Relaxed structures from a DFT study of a neutral Ga atom on Si's site in H-covered 4H-SiC(0001)

They can include metastable forms, forms that only their symmetry keeps from distorting, and reference structures, such as a clean host or a free molecule. Many lattices were held, and may come from another functional. Learned potentials proposed many of the starting structures, and made any amorphous part.

A slab (60 C, 1 Ga, 24 H and 59 Si atoms, net moment 1 μB), relaxed in r2SCAN+rVV10 with the first 36 atoms held:
144
Lattice="10.6518 0 0 -5.3259 9.2247 0 0 0 25" pbc="T T F"
H 3.551 0 6
H 8.877 0 6
H 0.888 1.538 6
H 6.213 1.538 6
H -1.775 3.075 6
H 3.551 3.075 6
H 0.888 4.612 6
H 6.213 4.612 6
H -1.775 6.15 6
H 3.551 6.15 6
H -4.438 7.687 6
H 0.888 7.687 6
C 3.551 0 7.08
C 8.877 0 7.08
C 0.888 1.538 7.08
C 6.213 1.538 7.08
C -1.775 3.075 7.08
C 3.551 3.075 7.08
C 0.888 4.612 7.08
C 6.213 4.612 7.08
C -1.775 6.15 7.08
C 3.551 6.15 7.08
C -4.438 7.687 7.08
C 0.888 7.687 7.08
Si 1.775 0 7.707
Si 7.101 0 7.707
Si -0.888 1.538 7.707
Si 4.438 1.538 7.707
Si 1.775 3.075 7.707
Si 7.101 3.075 7.707
Si -0.888 4.612 7.707
Si 4.438 4.612 7.707
Si -3.551 6.15 7.707
Si 1.775 6.15 7.707
Si -0.888 7.687 7.707
Si 4.438 7.687 7.707
C 1.775 0 9.594
C 7.101 0 9.593
C -0.887 1.537 9.594
C 4.438 1.538 9.594
C 1.775 3.075 9.594
C 7.102 3.075 9.594
C -0.887 4.612 9.594
C 4.438 4.612 9.594
C -3.551 6.15 9.593
C 1.775 6.149 9.594
C -0.888 7.688 9.594
C 4.438 7.687 9.594
Si 3.55 0.001 10.223
Si 8.876 0 10.222
Si 0.888 1.538 10.224
Si 6.214 1.537 10.222
Si -1.774 3.075 10.224
Si 3.55 3.075 10.224
Si 0.888 4.612 10.224
Si 6.214 4.612 10.222
Si -1.776 6.15 10.222
Si 3.55 6.149 10.223
Si -4.438 7.687 10.222
Si 0.888 7.687 10.222
C 3.55 0.002 12.105
C 8.876 -0.001 12.103
C 0.888 1.538 12.106
C 6.214 1.537 12.103
C -1.773 3.075 12.106
C 3.55 3.075 12.106
C 0.888 4.612 12.107
C 6.214 4.613 12.103
C 3.55 6.148 12.105
C -1.776 6.15 12.103
C -4.439 7.686 12.103
C 0.888 7.688 12.103
Si 0 -0.001 12.739
Si 5.325 0 12.738
Si 2.662 1.539 12.747
Si 7.99 1.538 12.739
Si 0.002 3.075 12.747
Si 5.327 3.075 12.738
Si -2.663 4.612 12.739
Si 2.662 4.612 12.747
Si 5.325 6.149 12.738
Si -0.001 6.15 12.739
Si -2.663 7.688 12.738
Si 2.663 7.686 12.739
C 5.325 0.002 14.626
C 2.662 1.54 14.635
C 7.992 1.538 14.626
C 0.003 3.075 14.636
C 5.331 3.075 14.621
C -2.661 4.613 14.626
C 2.662 4.611 14.635
C 5.325 6.148 14.626
C -0.002 6.154 14.621
C -2.664 7.69 14.626
C 2.662 7.685 14.626
C 5.324 9.221 14.621
Si 3.549 0.003 15.262
Si 0.887 1.536 15.283
Si 6.215 1.538 15.257
Si -1.772 3.075 15.263
Si 3.551 3.076 15.279
Si 0.888 4.613 15.281
Si 6.214 4.612 15.257
Si 3.549 6.148 15.262
Si -1.775 6.152 15.257
Si 0.887 7.687 15.258
Si 6.212 7.687 15.257
Si 3.551 9.223 15.257
C 3.548 0 17.142
C 0.848 1.464 17.134
C 6.227 1.532 17.137
C -1.772 3.073 17.143
C 3.633 3.074 17.13
C 6.224 4.612 17.137
C 0.849 4.681 17.132
C 3.548 6.147 17.142
C -1.787 6.158 17.137
C 0.883 7.697 17.137
C 6.208 7.671 17.136
C 3.54 9.212 17.136
Si 4.446 1.537 17.768
Si 9.761 1.526 17.768
Si 7.104 3.074 17.762
Si -0.89 4.62 17.768
Si 4.446 4.612 17.768
Si 7.1 6.149 17.763
Si 1.769 6.157 17.768
Si -0.889 7.689 17.762
Si 4.437 7.684 17.761
Si -3.559 9.214 17.767
Si 1.775 9.223 17.764
Ga 1.77 3.071 17.974
H 4.465 1.517 19.257
H 9.731 1.521 19.257
H 7.096 3.075 19.252
H -0.918 4.626 19.257
H 4.463 4.632 19.257
H 7.099 6.148 19.253
H 1.779 6.184 19.257
H -0.885 7.683 19.252
H 4.44 7.69 19.251
H -3.548 9.185 19.256
H 1.775 9.223 19.253
H 1.777 3.071 19.529

A slab (60 C, 1 Ga, 24 H and 59 Si atoms, net moment 1 μB), relaxed in r2SCAN+rVV10 with the first 36 atoms held:
144
Lattice="10.6518 0 0 -5.3259 9.2247 0 0 0 25" pbc="T T F"
H 3.551 0 6
H 8.877 0 6
H 0.888 1.538 6
H 6.213 1.538 6
H -1.775 3.075 6
H 3.551 3.075 6
H 0.888 4.612 6
H 6.213 4.612 6
H -1.775 6.15 6
H 3.551 6.15 6
H -4.438 7.687 6
H 0.888 7.687 6
C 3.551 0 7.08
C 8.877 0 7.08
C 0.888 1.538 7.08
C 6.213 1.538 7.08
C -1.775 3.075 7.08
C 3.551 3.075 7.08
C 0.888 4.612 7.08
C 6.213 4.612 7.08
C -1.775 6.15 7.08
C 3.551 6.15 7.08
C -4.438 7.687 7.08
C 0.888 7.687 7.08
Si 1.775 0 7.707
Si 7.101 0 7.707
Si -0.888 1.538 7.707
Si 4.438 1.538 7.707
Si 1.775 3.075 7.707
Si 7.101 3.075 7.707
Si -0.888 4.612 7.707
Si 4.438 4.612 7.707
Si -3.551 6.15 7.707
Si 1.775 6.15 7.707
Si -0.888 7.687 7.707
Si 4.438 7.687 7.707
C 1.775 0 9.594
C 7.1 0 9.593
C -0.887 1.537 9.595
C 4.438 1.537 9.593
C 1.775 3.074 9.594
C 7.1 3.075 9.593
C -0.887 4.612 9.594
C 4.439 4.614 9.592
C -3.55 6.149 9.593
C 1.776 6.151 9.593
C -0.887 7.686 9.593
C 4.438 7.687 9.593
Si 8.875 0 10.223
Si 0.888 1.537 10.233
Si 6.213 1.537 10.225
Si 3.551 3.077 10.223
Si 8.875 3.075 10.223
Si 0.889 4.613 10.223
Si 6.214 4.613 10.223
Si -1.775 6.149 10.224
Si 3.551 6.151 10.224
Si -4.437 7.687 10.223
Si 0.888 7.687 10.223
Si -1.775 9.223 10.223
C 8.872 0 12.101
C 0.887 1.537 12.119
C 6.213 1.538 12.107
C 3.552 3.079 12.1
C 8.872 3.075 12.101
C 0.89 4.616 12.1
C 6.214 4.613 12.105
C -1.775 6.149 12.107
C 3.551 6.15 12.107
C -4.436 7.684 12.1
C 0.888 7.687 12.105
C -1.773 9.221 12.101
Si 5.326 -0.001 12.745
Si 7.99 1.537 12.743
Si 5.325 3.076 12.744
Si -2.664 4.612 12.745
Si 2.662 4.611 12.743
Si 0.001 6.15 12.744
Si 5.326 6.15 12.744
Si -2.664 7.688 12.743
Si 2.662 7.688 12.744
Si 2.674 1.538 12.752
Si -0.004 3.084 12.752
Si 5.321 9.215 12.753
C 2.758 1.54 14.605
C 7.993 1.538 14.631
C 5.337 3.08 14.631
C -0.045 3.158 14.606
C 2.662 4.612 14.631
C 7.979 4.621 14.632
C 5.324 6.138 14.631
C -0.001 6.162 14.632
C -2.664 7.691 14.631
C 2.654 7.681 14.631
C 5.28 9.145 14.607
C 0.012 9.221 14.632
Si 3.556 0.004 15.268
Si 6.217 1.54 15.265
Si -1.774 3.083 15.268
Si 3.556 3.076 15.268
Si 0.884 4.618 15.268
Si 6.214 4.615 15.267
Si 3.55 6.149 15.265
Si -1.776 6.154 15.265
Si 0.889 7.689 15.266
Si 6.208 7.686 15.268
Si 3.552 9.22 15.268
Ga 0.886 1.538 15.35
C 6.214 1.538 17.146
C 6.213 4.612 17.144
C 3.55 6.149 17.146
C -1.776 6.151 17.146
C 0.888 7.687 17.144
C 3.55 -0.001 17.15
C 8.876 0.001 17.15
C -1.776 3.074 17.15
C 3.55 3.076 17.15
C 0.889 4.612 17.15
C -4.438 7.687 17.15
C 0.887 1.537 17.367
Si 4.437 1.538 17.767
Si 9.74 1.537 17.834
Si 1.786 3.094 17.832
Si 7.101 3.077 17.767
Si -0.887 4.611 17.767
Si 4.439 4.612 17.767
Si 7.1 6.149 17.767
Si 1.774 6.15 17.767
Si -0.886 7.688 17.767
Si 4.439 7.688 17.767
Si -3.54 9.204 17.833
Si 1.775 9.223 17.767
H 4.44 1.538 19.258
H 9.551 1.538 19.314
H 7.091 3.082 19.257
H 1.881 3.258 19.313
H -0.888 4.614 19.258
H 4.448 4.618 19.257
H 7.101 6.137 19.257
H 1.775 6.162 19.257
H -0.876 7.682 19.257
H 4.437 7.685 19.258
H -3.444 9.041 19.314
H 1.764 9.219 19.257

A slab (60 C, 1 Ga, 24 H and 59 Si atoms, net moment 1 μB), relaxed in r2SCAN+rVV10 with the first 36 atoms held:
144
Lattice="10.6518 0 0 -5.3259 9.2247 0 0 0 25" pbc="T T F"
H 3.551 0 6
H 8.877 0 6
H 0.888 1.538 6
H 6.213 1.538 6
H -1.775 3.075 6
H 3.551 3.075 6
H 0.888 4.612 6
H 6.213 4.612 6
H -1.775 6.15 6
H 3.551 6.15 6
H -4.438 7.687 6
H 0.888 7.687 6
C 3.551 0 7.08
C 8.877 0 7.08
C 0.888 1.538 7.08
C 6.213 1.538 7.08
C -1.775 3.075 7.08
C 3.551 3.075 7.08
C 0.888 4.612 7.08
C 6.213 4.612 7.08
C -1.775 6.15 7.08
C 3.551 6.15 7.08
C -4.438 7.687 7.08
C 0.888 7.687 7.08
Si 1.775 0 7.707
Si 7.101 0 7.707
Si -0.888 1.538 7.707
Si 4.438 1.538 7.707
Si 1.775 3.075 7.707
Si 7.101 3.075 7.707
Si -0.888 4.612 7.707
Si 4.438 4.612 7.707
Si -3.551 6.15 7.707
Si 1.775 6.15 7.707
Si -0.888 7.687 7.707
Si 4.438 7.687 7.707
C 1.775 0 9.593
C 4.436 1.537 9.594
C 9.752 1.537 9.583
C 1.776 3.073 9.594
C 7.097 3.075 9.595
C -0.887 4.609 9.595
C 4.443 4.621 9.583
C 1.777 6.147 9.595
C -3.549 6.152 9.595
C -0.882 7.677 9.583
C 4.439 7.689 9.595
C 1.772 9.223 9.595
Si 8.874 0.001 10.228
Si 0.876 1.537 10.229
Si 6.208 1.537 10.23
Si 3.557 3.085 10.23
Si 8.873 3.073 10.228
Si 0.89 4.608 10.23
Si 6.214 4.616 10.228
Si -1.773 6.148 10.228
Si 3.553 6.151 10.228
Si -4.436 7.691 10.229
Si 0.888 7.684 10.228
Si -1.77 9.214 10.228
C 0.786 1.536 12.072
C 6.207 1.538 12.113
C 8.861 3.079 12.111
C 3.601 3.162 12.073
C 0.891 4.607 12.112
C 6.224 4.624 12.111
C -1.77 6.136 12.111
C 3.555 6.165 12.111
C -4.436 7.692 12.112
C 0.899 7.676 12.111
C -1.726 9.136 12.072
C 3.536 9.222 12.111
Si 10.643 0.007 12.746
Si 7.982 1.537 12.748
Si -0.008 3.067 12.747
Si 5.323 3.087 12.746
Si 2.675 4.616 12.746
Si 0.003 6.144 12.748
Si 5.329 6.155 12.748
Si -2.653 7.683 12.747
Si -0.003 9.214 12.747
Ga 2.663 1.54 12.768
Si -2.663 4.612 12.75
Si 2.663 7.687 12.75
C 0.001 0.004 14.64
C 5.323 0 14.64
C 7.987 1.538 14.637
C 0.001 3.072 14.64
C 5.323 3.078 14.64
C -2.663 4.613 14.639
C 2.666 4.612 14.64
C 0.001 6.149 14.637
C 5.327 6.153 14.637
C -2.66 7.69 14.64
C 2.663 7.688 14.639
C 2.664 1.539 14.755
Si 3.548 0.005 15.295
Si 8.878 0.003 15.268
Si 0.893 1.538 15.296
Si 6.209 1.539 15.267
Si -1.774 3.075 15.268
Si 3.549 3.072 15.296
Si 0.891 4.609 15.267
Si 6.212 4.614 15.269
Si 3.552 6.149 15.268
Si -1.774 6.152 15.269
Si -4.436 7.692 15.267
Si 0.886 7.688 15.268
C 8.874 0.001 17.151
C 0.875 1.538 17.185
C 6.212 1.538 17.151
C 3.558 3.088 17.185
C 8.874 3.075 17.152
C 0.888 4.612 17.151
C 6.214 4.616 17.152
C -1.773 6.149 17.152
C 3.553 6.153 17.152
C -4.437 7.689 17.151
C 0.888 7.685 17.151
C -1.769 9.214 17.185
Si 7.099 0 17.769
Si 4.441 1.538 17.788
Si 9.752 1.538 17.787
Si 1.774 3.079 17.788
Si 7.099 3.077 17.77
Si -0.888 4.611 17.77
Si 4.444 4.624 17.788
Si 1.777 6.149 17.769
Si -3.548 6.152 17.77
Si -0.881 7.678 17.788
Si 4.439 7.69 17.769
Si -3.552 9.223 17.788
H 4.461 1.538 19.278
H 9.713 1.538 19.277
H 1.764 3.095 19.278
H 7.098 3.077 19.26
H -0.887 4.609 19.26
H 4.464 4.659 19.278
H 1.779 6.149 19.26
H -3.547 6.153 19.26
H -0.862 7.644 19.278
H 4.439 7.692 19.26
H -3.562 9.206 19.279
H 1.772 9.224 19.26

A slab (60 C, 1 Ga, 23 H and 59 Si atoms), relaxed in r2SCAN+rVV10 with the first 36 atoms held:
143
Lattice="10.6518 0 0 -5.3259 9.2247 0 0 0 25" pbc="T T F"
H 3.551 0 6
H 8.877 0 6
H 0.888 1.538 6
H 6.213 1.538 6
H -1.775 3.075 6
H 3.551 3.075 6
H 0.888 4.612 6
H 6.213 4.612 6
H -1.775 6.15 6
H 3.551 6.15 6
H -4.438 7.687 6
H 0.888 7.687 6
C 3.551 0 7.08
C 8.877 0 7.08
C 0.888 1.538 7.08
C 6.213 1.538 7.08
C -1.775 3.075 7.08
C 3.551 3.075 7.08
C 0.888 4.612 7.08
C 6.213 4.612 7.08
C -1.775 6.15 7.08
C 3.551 6.15 7.08
C -4.438 7.687 7.08
C 0.888 7.687 7.08
Si 1.775 0 7.707
Si 7.101 0 7.707
Si -0.888 1.538 7.707
Si 4.438 1.538 7.707
Si 1.775 3.075 7.707
Si 7.101 3.075 7.707
Si -0.888 4.612 7.707
Si 4.438 4.612 7.707
Si -3.551 6.15 7.707
Si 1.775 6.15 7.707
Si -0.888 7.687 7.707
Si 4.438 7.687 7.707
C 1.776 0 9.594
C 7.101 0 9.593
C -0.887 1.538 9.595
C 4.439 1.538 9.595
C 1.776 3.074 9.595
C 7.102 3.075 9.594
C -0.887 4.613 9.595
C 4.438 4.612 9.594
C -3.551 6.15 9.593
C 1.775 6.15 9.595
C -0.888 7.688 9.594
C 4.438 7.686 9.594
Si 3.551 0.001 10.224
Si 8.876 0 10.221
Si 0.888 1.537 10.224
Si 6.214 1.537 10.221
Si -1.774 3.076 10.223
Si 3.551 3.075 10.224
Si 0.888 4.612 10.224
Si 6.215 4.613 10.221
Si 3.55 6.148 10.223
Si -1.776 6.15 10.221
Si -4.438 7.686 10.221
Si 0.888 7.688 10.221
C 3.55 0.002 12.107
C 8.875 -0.001 12.102
C 0.887 1.537 12.108
C 6.215 1.537 12.102
C -1.773 3.076 12.106
C 3.551 3.075 12.109
C 0.887 4.613 12.108
C 6.215 4.613 12.102
C 3.55 6.148 12.106
C -1.776 6.151 12.102
C 0.887 7.689 12.102
C 6.213 7.685 12.102
Si 5.326 0.002 12.737
Si 2.662 1.539 12.745
Si 7.99 1.538 12.737
Si 0.001 3.075 12.744
Si 5.331 3.075 12.734
Si -2.661 4.614 12.737
Si 2.662 4.611 12.745
Si 5.326 6.148 12.737
Si -0.003 6.154 12.734
Si -2.664 7.688 12.737
Si 2.662 7.687 12.737
Si 5.324 9.221 12.734
C 5.325 0.004 14.625
C 2.661 1.541 14.639
C 7.993 1.537 14.624
C 0.003 3.075 14.639
C 5.338 3.075 14.619
C -2.659 4.614 14.625
C 2.661 4.61 14.639
C 5.325 6.146 14.625
C -0.007 6.161 14.619
C -2.666 7.691 14.625
C 2.66 7.685 14.624
C 5.319 9.215 14.619
Si 3.551 0.001 15.258
Si 0.876 1.519 15.256
Si 6.22 1.537 15.254
Si -1.775 3.076 15.257
Si 3.573 3.076 15.256
Si 0.877 4.632 15.256
Si 6.22 4.614 15.254
Si 3.55 6.15 15.257
Si -1.78 6.156 15.254
Si 0.886 7.694 15.254
Si 6.211 7.682 15.253
Si 3.546 9.221 15.253
C 3.55 0.002 17.14
C 0.832 1.442 17.144
C 6.232 1.533 17.135
C -1.774 3.075 17.14
C 3.661 3.076 17.144
C 6.231 4.618 17.135
C 0.832 4.709 17.144
C 3.549 6.149 17.139
C -1.79 6.164 17.135
C 0.883 7.707 17.135
C 6.208 7.67 17.134
C 3.536 9.212 17.135
Ga 1.775 3.075 17.544
Si 7.101 0.001 17.754
Si 4.467 1.525 17.758
Si 9.738 1.52 17.758
Si 7.104 3.076 17.754
Si -0.913 4.631 17.759
Si 4.465 4.627 17.758
Si -3.552 6.151 17.754
Si 1.773 6.181 17.758
Si -0.889 7.69 17.754
Si 4.437 7.686 17.754
Si -3.553 9.194 17.758
H 7.101 0.001 19.245
H 9.719 1.523 19.25
H 7.096 3.076 19.245
H -3.551 6.151 19.245
H -0.885 7.684 19.245
H 4.44 7.692 19.245
H -3.541 9.179 19.25
H 4.474 1.507 19.25
H -0.933 4.628 19.251
H 4.471 4.645 19.251
H 1.786 6.196 19.25
